Relaxed structures: F-43m BeSe(110) on P21/m PbTi3O7(001)

4 cells of BeSe(110) on 3 of PbTi3O7(001), with [1-10] along [010]; the film is strained by +4.5% and −4.2% in the plane and +0.5% along its normal. The learned potential PET-MAD placed the film on the substrate, for up to three pairs of terminations. DFT then relaxed up to 6 Å on each side of the interface, with the rest of the substrate held and the rest of the film rigid, and the same atoms of each slab alone.

The interface (40 Be, 84 O, 12 Pb, 40 Se and 36 Ti atoms), relaxed in r2SCAN+rVV10:
212
Lattice="3.8079 0 0 0 19.7543 0 0 0 51.84" pbc="T T F"
O 0.955 0.889 6.527
O 0.955 7.474 6.527
O 0.955 14.059 6.527
O 0.955 3.872 7.006
O 0.955 10.457 7.006
O 0.955 17.042 7.006
Ti 0.956 5.826 7.254
Ti 0.956 12.411 7.254
Ti 0.956 18.995 7.254
O 2.858 5.766 7.547
O 2.858 12.35 7.547
O 2.858 18.935 7.547
Ti 0.956 2.302 7.804
Ti 0.956 8.887 7.804
Ti 0.956 15.472 7.804
O 2.858 1.983 8.386
O 2.858 8.568 8.386
O 2.858 15.153 8.386
O 0.954 6.561 9.013
O 0.954 13.146 9.013
O 0.954 19.731 9.013
Ti 2.859 6.417 9.423
Ti 2.859 13.002 9.423
Ti 2.859 19.587 9.423
O 0.954 2.863 9.804
O 0.954 9.448 9.804
O 0.954 16.033 9.804
O 2.86 4.82 10.136
O 2.86 11.405 10.136
O 2.86 17.989 10.136
Ti 2.854 2.895 10.27
Ti 2.854 9.48 10.27
Ti 2.854 16.065 10.27
O 2.855 0.94 10.933
O 2.855 7.525 10.933
O 2.855 14.11 10.933
O 2.856 3.151 12.093
O 2.856 9.736 12.093
O 2.856 16.321 12.093
Pb 0.952 4.875 12.344
Pb 0.952 11.46 12.344
Pb 0.952 18.045 12.344
Ti 2.856 1.275 12.875
Ti 2.856 7.86 12.875
Ti 2.856 14.445 12.875
O 0.952 1.482 13.162
O 0.952 8.067 13.162
O 0.952 14.652 13.162
O 2.856 6.071 13.363
O 2.856 12.656 13.363
O 2.856 19.241 13.363
O 0.952 4.048 14.532
O 0.952 10.633 14.532
O 0.952 17.218 14.532
O 2.856 2.053 14.733
O 2.856 8.638 14.733
O 2.856 15.222 14.733
Ti 0.952 2.26 15.02
Ti 0.952 8.844 15.02
Ti 0.952 15.429 15.02
Pb 2.856 5.244 15.551
Pb 2.856 11.829 15.551
Pb 2.856 18.414 15.551
O 0.952 0.384 15.802
O 0.952 6.968 15.802
O 0.952 13.553 15.802
O 0.952 2.64 16.976
O 0.952 9.225 16.976
O 0.952 15.81 16.976
Ti 0.952 0.667 17.6
Ti 0.952 7.252 17.6
Ti 0.952 13.837 17.6
O 0.952 5.335 17.888
O 0.952 11.92 17.888
O 0.952 18.504 17.888
O 2.856 0.746 18.004
O 2.856 7.33 18.004
O 2.856 13.915 18.004
Ti 0.952 3.701 18.568
Ti 0.952 10.285 18.568
Ti 0.952 16.87 18.568
O 2.856 3.442 19.03
O 2.856 10.027 19.03
O 2.856 16.611 19.03
O 0.952 1.618 19.478
O 0.952 8.203 19.478
O 0.952 14.788 19.478
Ti 2.856 1.359 19.94
Ti 2.856 7.944 19.94
Ti 2.856 14.529 19.94
O 0.952 4.314 20.504
O 0.952 10.899 20.504
O 0.952 17.484 20.504
O 2.856 6.31 20.62
O 2.856 12.895 20.62
O 2.856 19.479 20.62
Ti 2.856 4.393 20.908
Ti 2.856 10.977 20.908
Ti 2.856 17.562 20.908
O 2.856 2.454 21.486
O 2.856 9.002 21.513
O 2.856 15.551 21.541
O 2.856 4.677 22.7
O 2.857 11.227 22.713
O 2.856 17.788 22.714
Pb 0.95 13.055 22.946
Pb 0.952 6.331 23.043
Pb 0.952 19.559 22.982
Ti 2.856 2.785 23.419
Ti 2.856 9.292 23.417
Ti 2.853 15.99 23.612
O 2.856 1.031 23.764
O 0.952 2.998 23.796
O 0.952 9.453 23.779
O 2.856 7.546 23.915
O 0.952 16.125 23.89
O 2.856 14.113 24.054
O 2.856 3.523 25.279
O 2.856 9.998 25.296
O 0.952 19.106 25.303
O 0.952 5.63 25.41
O 2.856 16.852 25.358
O 0.952 11.945 25.454
Ti 0.952 3.821 25.567
Ti 0.952 10.067 25.584
Ti 0.952 17.349 25.696
Pb 2.856 13.049 26.207
Pb 2.855 0.943 26.347
Pb 2.856 6.954 26.43
O 0.952 8.728 26.88
O 0.952 2.827 27.123
O 0.952 17.378 27.432
Be 0.952 9.199 28.388
Be 0.953 3.609 28.492
Se 2.857 4.921 28.592
Se 2.857 10.449 28.564
Se 2.857 15.001 28.693
Be 0.953 18.268 28.672
Se 2.857 19.536 28.858
Be 0.953 14.102 29.319
Se 0.953 7.613 30.243
Be 2.857 6.312 30.342
Be 2.857 1.257 30.516
Se 0.953 2.477 30.457
Be 2.857 11.284 30.563
Be 2.857 16.131 30.65
Se 0.953 12.473 30.664
Se 0.953 17.27 30.656
Be 0.953 3.808 32.283
Se 2.857 5.073 32.27
Be 0.953 8.702 32.253
Se 2.857 9.939 32.332
Se 2.857 0.067 32.388
Se 2.857 14.868 32.438
Be 0.953 18.625 32.4
Be 0.953 13.709 32.467
Be 2.856 1.33 34.195
Se 0.953 2.546 34.194
Be 2.856 6.268 34.195
Se 0.953 7.485 34.194
Be 2.856 11.207 34.195
Se 0.953 12.423 34.194
Be 2.856 16.146 34.195
Se 0.953 17.362 34.194
Se 2.857 0.077 36.027
Be 0.952 3.799 36.028
Se 2.857 5.015 36.027
Be 0.952 8.738 36.028
Se 2.857 9.954 36.027
Be 0.952 13.676 36.028
Se 2.857 14.893 36.027
Be 0.952 18.615 36.028
Be 2.856 1.33 37.861
Se 0.953 2.546 37.86
Be 2.856 6.268 37.861
Se 0.953 7.485 37.86
Be 2.856 11.207 37.861
Se 0.953 12.423 37.86
Be 2.856 16.146 37.861
Se 0.953 17.362 37.86
Se 2.857 0.077 39.693
Be 0.952 3.799 39.694
Se 2.857 5.015 39.693
Be 0.952 8.738 39.694
Se 2.857 9.954 39.693
Be 0.952 13.676 39.694
Se 2.857 14.893 39.693
Be 0.952 18.615 39.694
Be 2.858 1.337 41.508
Se 0.954 2.556 41.533
Be 2.858 6.275 41.508
Se 0.954 7.495 41.533
Be 2.858 11.214 41.508
Se 0.954 12.434 41.533
Be 2.858 16.152 41.508
Se 0.954 17.372 41.533
Se 2.86 0.08 43.352
Be 0.955 3.789 43.421
Se 2.86 5.019 43.352
Be 0.955 8.728 43.421
Se 2.86 9.957 43.352
Be 0.955 13.666 43.421
Se 2.86 14.896 43.352
Be 0.955 18.605 43.421
Be 2.856 1.702 44.788
Be 2.856 6.641 44.788
Be 2.856 11.579 44.788
Be 2.856 16.518 44.788
Se 0.954 2.641 45.321
Se 0.954 7.58 45.321
Se 0.954 12.518 45.321
Se 0.954 17.457 45.321

The strained slab of F-43m BeSe(110) alone (40 Be and 40 Se atoms), relaxed in r2SCAN+rVV10:
80
Lattice="3.8079 0 0 0 19.7543 0 0 0 30.24" pbc="T T F"
Se 2.857 0.147 6.735
Se 2.857 5.086 6.735
Se 2.857 10.024 6.735
Se 2.857 14.963 6.735
Be 0.953 4.138 7.264
Be 0.953 9.076 7.264
Be 0.953 14.015 7.264
Be 0.954 18.953 7.264
Be 2.857 1.307 8.634
Be 2.857 6.245 8.634
Be 2.857 11.184 8.634
Be 2.857 16.122 8.634
Se 0.953 2.534 8.709
Se 0.953 7.472 8.709
Se 0.953 12.41 8.709
Se 0.953 17.349 8.71
Se 2.857 0.075 10.525
Se 2.857 5.013 10.524
Se 2.857 9.952 10.525
Se 2.857 14.891 10.525
Be 0.953 3.791 10.555
Be 0.953 8.729 10.555
Be 0.953 13.668 10.555
Be 0.953 18.607 10.555
Be 2.856 1.314 12.372
Se 0.953 2.53 12.371
Be 2.856 6.253 12.372
Se 0.953 7.469 12.371
Be 2.856 11.191 12.372
Se 0.953 12.407 12.371
Be 2.856 16.13 12.372
Se 0.953 17.346 12.371
Se 2.857 0.061 14.204
Be 0.952 3.783 14.205
Se 2.857 5 14.204
Be 0.952 8.722 14.205
Se 2.857 9.938 14.204
Be 0.952 13.661 14.205
Se 2.857 14.877 14.204
Be 0.952 18.599 14.205
Be 2.856 1.314 16.037
Se 0.953 2.53 16.037
Be 2.856 6.253 16.037
Se 0.953 7.469 16.037
Be 2.856 11.191 16.037
Se 0.953 12.407 16.037
Be 2.856 16.13 16.037
Se 0.953 17.346 16.037
Se 2.857 0.061 17.869
Be 0.952 3.783 17.87
Se 2.857 5 17.869
Be 0.952 8.722 17.87
Se 2.857 9.938 17.869
Be 0.952 13.661 17.87
Se 2.857 14.877 17.869
Be 0.952 18.599 17.87
Be 2.858 1.321 19.684
Se 0.954 2.541 19.71
Be 2.858 6.259 19.684
Se 0.954 7.479 19.71
Be 2.858 11.198 19.684
Se 0.954 12.418 19.71
Be 2.858 16.137 19.684
Se 0.954 17.356 19.71
Se 2.859 0.064 21.529
Se 2.859 5.003 21.529
Se 2.859 9.942 21.529
Se 2.859 14.88 21.529
Be 0.955 3.773 21.597
Be 0.955 8.712 21.597
Be 0.955 13.651 21.597
Be 0.955 18.589 21.597
Be 2.856 1.687 22.965
Be 2.856 6.625 22.965
Be 2.856 11.564 22.965
Be 2.856 16.502 22.965
Se 0.954 2.625 23.497
Se 0.954 7.564 23.497
Se 0.954 12.502 23.497
Se 0.954 17.441 23.497

The interface (40 Be, 84 O, 12 Pb, 40 Se and 36 Ti atoms), relaxed in r2SCAN+rVV10:
212
Lattice="3.8079 0 0 0 19.7543 0 0 0 51.84" pbc="T T F"
O 2.854 1.172 6.61
O 2.854 7.757 6.61
O 2.854 14.341 6.61
Pb 0.947 2.668 6.863
Pb 0.947 9.253 6.863
Pb 0.947 15.838 6.863
O 2.854 4.562 7.769
Ti 2.851 6.394 7.816
O 2.854 11.147 7.769
Ti 2.851 12.979 7.816
O 2.854 17.732 7.769
Ti 2.851 19.564 7.816
O 0.948 6.572 8.107
O 0.948 13.157 8.107
O 0.948 19.742 8.107
O 0.948 2.515 9.174
O 0.948 9.1 9.174
O 0.948 15.685 9.174
O 2.852 0.556 9.633
O 2.852 7.141 9.633
O 2.852 13.726 9.633
Ti 0.949 0.778 9.899
Ti 0.949 7.363 9.899
Ti 0.949 13.948 9.899
Pb 2.853 3.824 10.02
Pb 2.853 10.409 10.02
Pb 2.853 16.994 10.02
O 0.948 5.472 10.622
O 0.948 12.057 10.622
O 0.948 18.642 10.622
O 0.949 1.133 11.794
O 0.949 7.718 11.794
O 0.949 14.303 11.794
Ti 0.952 5.727 12.415
Ti 0.952 12.312 12.415
Ti 0.952 18.896 12.415
O 0.952 3.81 12.703
O 0.952 10.395 12.703
O 0.952 16.979 12.703
O 2.856 5.806 12.819
O 2.856 12.39 12.819
O 2.856 18.975 12.819
Ti 0.952 2.176 13.384
Ti 0.952 8.76 13.384
Ti 0.952 15.345 13.384
O 2.856 1.917 13.845
O 2.856 8.502 13.845
O 2.856 15.086 13.845
O 0.952 0.093 14.293
O 0.952 6.678 14.293
O 0.952 13.263 14.293
Ti 2.856 6.419 14.755
Ti 2.856 13.004 14.755
Ti 2.856 19.589 14.755
O 0.952 2.789 15.319
O 0.952 9.374 15.319
O 0.952 15.959 15.319
O 2.856 4.785 15.435
O 2.856 11.37 15.435
O 2.856 17.954 15.435
Ti 2.856 2.868 15.723
Ti 2.856 9.453 15.723
Ti 2.856 16.037 15.723
O 2.856 0.895 16.347
O 2.856 7.479 16.347
O 2.856 14.064 16.347
O 2.856 3.151 17.521
O 2.856 9.736 17.521
O 2.856 16.321 17.521
Pb 0.952 4.875 17.772
Pb 0.952 11.46 17.772
Pb 0.952 18.045 17.772
Ti 2.856 1.275 18.303
Ti 2.856 7.86 18.303
Ti 2.856 14.445 18.303
O 0.952 1.482 18.59
O 0.952 8.067 18.59
O 0.952 14.652 18.59
O 2.856 6.071 18.791
O 2.856 12.656 18.791
O 2.856 19.241 18.791
O 0.952 4.048 19.96
O 0.952 10.633 19.96
O 0.952 17.218 19.96
O 2.856 2.053 20.161
O 2.856 8.638 20.161
O 2.856 15.222 20.161
Ti 0.952 2.26 20.448
Ti 0.952 8.844 20.448
Ti 0.952 15.429 20.448
Pb 2.856 5.244 20.979
Pb 2.856 11.829 20.979
Pb 2.856 18.414 20.979
O 0.952 0.384 21.23
O 0.952 6.968 21.23
O 0.952 13.553 21.23
O 0.953 2.625 22.408
O 0.951 9.16 22.403
O 0.949 15.781 22.407
Ti 0.953 0.711 23.009
Ti 0.953 7.2 23.06
Ti 0.95 13.877 23.059
O 0.949 11.94 23.168
O 0.951 18.511 23.228
O 0.953 5.286 23.276
O 2.857 0.757 23.429
O 2.857 7.218 23.526
O 2.854 13.905 23.562
Ti 0.948 10.346 23.854
Ti 0.947 16.919 23.939
Ti 0.954 3.7 24.044
O 2.852 10.168 24.281
O 2.851 16.728 24.386
O 2.858 3.453 24.574
O 0.954 1.609 24.905
O 0.953 7.969 24.971
O 0.95 14.742 24.98
Ti 2.858 1.3 25.358
Ti 2.858 7.703 25.516
Ti 2.854 14.396 25.542
O 0.948 10.879 25.712
O 0.949 17.524 25.795
O 0.954 4.285 25.872
O 2.861 19.452 25.988
Ti 2.848 10.814 26.088
Ti 2.839 17.562 26.117
O 2.854 12.777 26.192
Ti 2.856 4.15 26.505
O 2.861 6.279 26.694
O 2.86 9.063 26.667
O 2.857 15.899 26.918
O 2.86 2.38 27.065
Be 2.863 6.19 28.292
Be 2.861 1.375 28.427
Se 0.958 0.116 28.481
Be 2.863 15.579 28.501
Se 0.961 4.839 28.618
Se 0.959 14.437 28.649
Se 0.964 10.233 28.661
Be 2.867 11.118 29.272
Se 2.867 7.479 30.189
Se 2.863 17.275 30.199
Be 0.964 8.708 30.333
Be 0.959 18.56 30.253
Se 2.865 2.505 30.422
Be 0.961 3.674 30.503
Be 0.961 13.659 30.618
Se 2.865 12.511 30.774
Be 2.865 1.216 32.246
Se 0.962 5.039 32.247
Be 2.866 6.248 32.206
Be 2.865 16.184 32.187
Se 0.961 19.75 32.216
Se 0.961 9.861 32.259
Se 0.961 14.981 32.336
Be 2.865 11.074 32.387
Se 2.865 2.534 34.101
Be 0.96 3.75 34.102
Se 2.865 7.472 34.101
Be 0.96 8.688 34.102
Se 2.865 12.411 34.101
Be 0.96 13.627 34.102
Se 2.865 17.349 34.101
Be 0.96 18.565 34.102
Se 0.961 0.064 35.934
Be 2.864 1.28 35.935
Se 0.961 5.003 35.934
Be 2.864 6.219 35.935
Se 0.961 9.941 35.934
Be 2.864 11.158 35.935
Se 0.961 14.88 35.934
Be 2.864 16.096 35.935
Se 2.865 2.534 37.767
Be 0.96 3.75 37.767
Se 2.865 7.472 37.767
Be 0.96 8.688 37.767
Se 2.865 12.411 37.767
Be 0.96 13.627 37.767
Se 2.865 17.349 37.767
Be 0.96 18.565 37.767
Se 0.961 0.064 39.599
Be 2.864 1.28 39.6
Se 0.961 5.003 39.599
Be 2.864 6.219 39.6
Se 0.961 9.941 39.599
Be 2.864 11.158 39.6
Se 0.961 14.88 39.599
Be 2.864 16.096 39.6
Se 2.866 2.523 41.44
Be 0.962 3.743 41.414
Se 2.866 7.462 41.44
Be 0.962 8.681 41.414
Se 2.866 12.4 41.44
Be 0.962 13.62 41.414
Se 2.866 17.339 41.44
Be 0.962 18.559 41.414
Se 0.963 0.061 43.259
Be 2.867 1.29 43.328
Se 0.963 4.999 43.259
Be 2.867 6.229 43.328
Se 0.963 9.938 43.259
Be 2.867 11.167 43.328
Se 0.963 14.877 43.259
Be 2.867 16.106 43.328
Be 0.96 3.377 44.695
Be 0.96 8.316 44.695
Be 0.96 13.255 44.695
Be 0.96 18.193 44.695
Se 2.866 2.439 45.227
Se 2.866 7.377 45.227
Se 2.866 12.316 45.227
Se 2.866 17.254 45.227
